Relaxed structures from a DFT study of the Σ51 (551)[1-10] symmetric tilt grain boundary in diamond-cubic C

They can include metastable forms and reference structures, such as a clean host or a free molecule. Learned potentials proposed many of the starting structures, and made any amorphous part.

One form of the boundary (C80), relaxed in r2SCAN:
80
Lattice="2.5173 0 0 1.2587 8.9886 0 0 0 20.0615" pbc="T T T"
C 1.888 5.721 0.025
C 3.147 4.852 0.189
C 1.888 2.224 0.643
C 0.629 1.338 0.745
C 3.147 7.651 1.051
C 1.888 6.764 1.153
C 0.629 4.136 1.607
C 1.888 3.267 1.771
C 0.629 0.637 2.092
C 3.147 8.744 2.167
C 1.888 6.054 2.522
C 3.147 5.172 2.714
C 1.888 2.559 3.182
C 0.629 1.686 3.269
C 3.147 8.035 3.483
C 1.888 7.153 3.555
C 0.629 4.448 4.193
C 1.888 3.587 4.383
C 0.629 0.956 4.618
C 1.888 0.08 4.652
C 1.888 6.45 4.836
C 3.147 5.621 5.118
C 0.629 1.898 5.913
C 1.888 2.793 5.913
C 1.888 7.434 5.913
C 3.147 8.266 5.913
C 3.147 5.621 6.708
C 1.888 6.45 6.991
C 1.888 0.08 7.175
C 0.629 0.956 7.209
C 1.888 3.587 7.444
C 0.629 4.448 7.634
C 1.888 7.153 8.272
C 3.147 8.035 8.344
C 0.629 1.686 8.558
C 1.888 2.559 8.645
C 3.147 5.172 9.113
C 1.888 6.054 9.305
C 0.629 0.637 9.735
C 3.147 8.744 9.66
C 1.888 3.267 10.056
C 0.629 4.136 10.22
C 1.888 6.764 10.673
C 3.147 7.651 10.776
C 0.629 1.338 11.082
C 1.888 2.224 11.184
C 3.147 4.852 11.637
C 1.888 5.721 11.802
C 3.147 8.351 12.123
C 0.629 0.245 12.198
C 1.888 2.934 12.552
C 0.629 3.816 12.744
C 1.888 6.43 13.212
C 3.147 7.302 13.3
C 0.629 0.954 13.514
C 1.888 1.836 13.586
C 3.147 4.54 14.223
C 1.888 5.402 14.414
C 3.147 8.033 14.648
C 1.888 8.909 14.683
C 1.888 2.539 14.867
C 0.629 3.368 15.149
C 0.629 0.722 15.944
C 1.888 1.555 15.944
C 1.888 6.196 15.944
C 3.147 7.091 15.944
C 0.629 3.368 16.739
C 1.888 2.539 17.022
C 3.147 8.033 17.24
C 1.888 8.909 17.206
C 1.888 5.402 17.475
C 3.147 4.54 17.665
C 1.888 1.836 18.303
C 0.629 0.954 18.374
C 3.147 7.302 18.589
C 1.888 6.43 18.676
C 0.629 3.816 19.144
C 1.888 2.934 19.336
C 0.629 0.245 19.691
C 3.147 8.351 19.766
